Relaxed surfaces of SbK3O3 (P213)

Miller indices refer to the conventional cell with roughly a = 8.3 Å. A slab's termination, or an adsorbate's site, needn't be the most stable one. Unless it was free, the lattice is the bulk crystal's, which may come from another functional.

A (110) slab (24 K, 24 O and 8 Sb atoms), relaxed in r2SCAN+rVV10 with the first 22 atoms held:
56
Lattice="8.2696 0 0 0 11.6949 0 0 0 26.9031" pbc="T T F"
K 0.332 2.924 11.52
K 4.429 8.771 11.574
K 3.841 2.508 11.99
K 5.977 5.529 11.99
K 7.937 8.301 11.99
Sb 1.933 11.504 11.99
Sb 2.202 5.847 12.18
K 6.427 0 12.308
O 3.837 11.304 12.311
O 0.298 5.526 12.381
O 1.563 1.216 13.276
O 5.698 7.555 13.627
O 4.433 3.245 14.522
K 2.292 8.771 14.595
O 7.972 9.163 14.592
Sb 6.337 2.924 14.723
K 3.802 0.47 14.913
K 1.843 3.242 14.913
K 7.975 6.264 14.913
Sb 6.067 8.962 14.913
K 0.294 0 15.33
K 4.467 5.847 15.384
O 5.155 2.048 8.112
K 2.396 2.798 8.721
O 7.96 3.234 8.833
K 7.78 0.608 8.908
Sb 6.295 8.797 8.867
O 4.371 9.046 8.875
Sb 6.049 3.292 9.246
K 3.968 6.343 9.165
K 1.879 9.379 9.311
K 0.187 5.753 9.507
K 4.528 0.034 9.554
O 6.311 7.245 10.045
O 6.797 10.135 10.192
O 1.961 0.75 10.289
O 6.167 2.111 10.818
O 2.579 4.568 10.762
O 2.103 7.413 11.009
O 6.238 1.358 15.894
O 6.714 4.203 16.141
O 2.032 6.66 16.085
O 6.095 8.021 16.614
O 2.662 10.331 16.711
O 2.176 1.526 16.858
K 0.393 8.737 17.35
K 4.321 3.019 17.397
K 6.014 11.087 17.592
K 8.102 2.429 17.738
Sb 1.915 5.48 17.658
K 3.645 8.164 17.995
O 0.237 11.42 18.028
Sb 2.161 11.669 18.036
O 3.825 5.537 18.07
K 6.531 5.973 18.182
O 1.02 6.724 18.791

A (100) slab (24 K, 24 O and 8 Sb atoms), relaxed in r2SCAN+rVV10:
56
Lattice="8.2696 0 0 0 8.2696 0 0 0 31.5106" pbc="T T F"
K 3.393 0.519 7.376
K 5.023 4.42 7.434
O 3.908 6.496 8.099
O 4.319 2.329 8.907
Sb 6.221 2.07 9.299
Sb 2.348 6.293 9.275
K 1.662 2.535 9.435
O 1.801 8.157 9.362
O 6.634 3.954 9.51
K 5.922 6.505 9.95
O 3.348 6.172 10.919
O 6.169 1.531 11.158
K 3.681 0.465 11.322
K 4.306 3.82 11.392
K 0.311 0.249 11.782
O 1.984 2.586 11.931
K 7.835 3.84 11.959
O 7.918 6.286 13.117
K 2.297 6.037 13.376
O 5.673 4.44 13.615
Sb 6.026 6.354 13.567
O 2.548 0.39 13.787
K 5.898 1.821 13.85
Sb 2.067 2.262 13.849
O 0.164 2.089 14.167
K 0.304 7.924 15.415
K 7.945 4.445 15.458
O 6.153 6.672 15.474
O 2.018 5.732 16.037
K 4.439 4.48 16.096
K 3.811 7.96 16.053
O 4.299 2.046 17.343
Sb 6.202 1.873 17.662
K 1.763 2.313 17.661
O 6.682 3.745 17.724
Sb 1.891 6.05 17.944
O 1.538 7.964 17.895
K 6.431 6.368 18.134
O 3.783 6.118 18.393
K 3.7 0.295 19.552
O 6.119 1.549 19.58
K 4.446 3.886 19.728
K 0.171 0.315 20.118
K 7.816 3.67 20.188
O 2.034 2.603 20.353
O 7.483 6.232 20.592
K 1.787 5.899 21.561
O 2.5 0.18 22.001
K 5.797 1.6 22.075
O 5.936 4.247 22.148
Sb 2.086 2.064 22.212
Sb 6.483 6.111 22.236
O 0.184 1.805 22.603
O 8.042 5.908 23.412
K 7.528 3.615 24.134
K 0.888 7.985 24.077

A (201) slab (36 K, 36 O and 12 Sb atoms), relaxed in r2SCAN+rVV10 with the first 36 atoms held:
84
Lattice="8.2696 0 0 0 18.4913 0 0 0 28.3254" pbc="T T F"
O 6.251 16.324 11.822
O 7.972 12.289 11.885
K 2.292 11.919 12.012
Sb 6.067 12.2 12.253
Sb 1.933 2.593 12.374
K 6.427 2.874 12.615
O 3.837 2.504 12.743
O 2.117 16.96 12.806
K 4.429 18.36 12.843
O 1.563 4.334 13.149
K 7.975 9.64 13.107
O 2.572 14.113 13.415
K 7.937 18.045 13.387
O 4.433 6.653 13.69
K 4.467 9.394 13.684
Sb 6.337 6.412 13.982
K 1.843 6.774 14.062
O 6.153 11.679 14.122
O 2.018 10.51 14.204
K 5.977 15.416 14.263
Sb 2.202 15.778 14.344
K 0.332 12.795 14.641
O 0.298 15.536 14.636
K 3.802 4.144 14.939
O 6.706 8.077 14.91
K 3.841 12.549 15.219
O 5.698 17.855 15.177
K 0.294 3.83 15.482
O 6.251 5.23 15.52
O 7.972 1.194 15.583
K 2.292 0.824 15.71
Sb 6.067 1.105 15.952
Sb 1.933 9.989 16.072
K 6.427 10.271 16.313
O 3.837 9.901 16.441
O 2.117 5.865 16.504
K 0.482 7.007 7.463
O 5.016 3.598 7.983
O 7.904 4.689 8.176
K 2.437 4.378 8.268
Sb 6.046 5.062 8.648
K 7.775 2.361 9.23
O 0.211 8.863 9.169
O 2.243 6.704 9.472
K 7.464 11.09 9.477
K 4.532 2.084 10
Sb 6.254 17.478 10.243
O 4.336 17.744 10.176
Sb 1.762 8.402 10.273
O 1.956 2.914 10.455
O 6.145 4.407 10.51
K 1.867 18.287 10.524
K 6.424 8.014 10.628
K 0.37 5.302 10.912
O 6.785 0.65 11.101
K 3.741 5.328 11.43
K 3.906 15.322 11.36
O 5.768 10.46 11.467
O 0.762 7.739 11.791
K 0.167 14.92 11.914
K 4.302 7.269 16.411
O 4.897 14.451 16.534
O 1.633 11.73 16.859
K 7.876 16.861 16.895
K 8.041 6.867 16.965
O 2.65 3.048 17.224
K 4.505 16.888 17.414
K 2.289 14.175 17.697
K 6.001 3.902 17.802
O 2.01 17.783 17.815
O 6.091 0.785 17.87
O 0.201 4.446 18.15
Sb 2.12 4.712 18.082
Sb 5.897 13.788 18.052
K 0.397 1.614 18.326
K 3.329 11.099 18.848
O 6.377 15.485 18.854
K 3.64 1.337 19.095
O 4.346 13.326 19.156
Sb 1.911 17.128 19.677
O 3.769 17.501 20.149
K 6.571 17.812 20.057
O 0.882 0.1 20.342
K 4.616 15.183 20.862

A (210) slab (36 K, 36 O and 12 Sb atoms), relaxed in r2SCAN+rVV10 with the first 40 atoms held:
84
Lattice="8.2696 0 0 0 18.4913 0 0 0 29.0353" pbc="T T F"
O 4.433 6.901 11.985
Sb 6.337 6.532 12.073
Sb 1.933 15.537 12.194
K 1.843 6.774 12.355
O 3.837 15.245 12.436
O 2.572 1.938 12.543
O 5.698 11.272 12.499
O 6.251 4.664 12.594
K 6.427 15.617 12.556
K 0.332 0.149 12.733
K 3.841 18.097 13.047
K 7.975 9.64 13.31
K 4.467 9.097 13.625
O 2.117 4.582 13.763
O 6.706 7.307 13.815
K 2.292 12.12 13.802
O 7.972 12.492 13.922
O 1.563 16.465 13.859
K 5.977 2.472 14.003
Sb 6.067 12.2 14.164
Sb 2.202 2.713 14.284
O 0.298 2.345 14.373
K 4.429 5.679 14.633
O 2.018 9.678 14.71
K 7.937 5.101 14.879
K 3.802 15.239 15.177
O 6.153 10.662 15.346
K 0.294 14.661 15.423
O 4.433 17.996 15.683
Sb 6.337 17.627 15.772
Sb 1.933 8.14 15.892
O 3.837 7.848 16.134
K 1.843 17.868 16.053
O 5.698 3.876 16.197
O 2.572 13.033 16.241
K 6.427 8.221 16.254
O 6.251 15.759 16.293
K 0.332 11.243 16.431
K 3.841 10.7 16.745
K 7.975 2.244 17.009
K 4.008 11.636 7.255
K 7.92 10.212 7.942
Sb 6.204 13.78 8.332
O 1.953 10.934 8.418
O 4.278 14.002 8.411
O 6.176 11.874 8.805
O 5.395 0.108 9.086
K 1.798 13.558 9.058
K 7.803 17.094 9.549
K 4.412 16.366 9.851
O 6.696 14.589 10.031
K 2.354 0.872 10.053
Sb 2.07 10.192 10.229
O 7.996 1.246 10.271
O 0.198 9.735 10.497
K 5.826 9.762 10.477
Sb 6.068 1.107 10.557
K 4.453 13.044 11.035
O 1.979 17.037 10.961
O 2.137 11.889 11.137
K 7.848 12.407 11.221
K 3.984 4.08 11.542
K 0.146 3.391 11.718
O 6.168 18.106 11.833
K 2.268 4.942 17.244
K 4.437 1.794 17.272
O 1.433 9.137 17.434
K 6.047 13.476 17.419
O 2.182 15.696 17.431
O 7.995 5.001 17.582
O 6.707 18.335 17.551
Sb 6.094 4.818 17.861
O 0.229 13.627 17.949
Sb 2.159 13.817 17.973
O 2.058 2.504 18.312
K 4.28 16.977 18.332
K 8.132 16.249 18.504
O 6.178 3.295 19.089
Sb 1.97 1.035 19.613
O 3.886 0.7 19.732
K 6.461 0.906 19.893
K 0.317 4.069 20.018
K 4.031 3.201 20.673
O 1.644 2.17 21.116
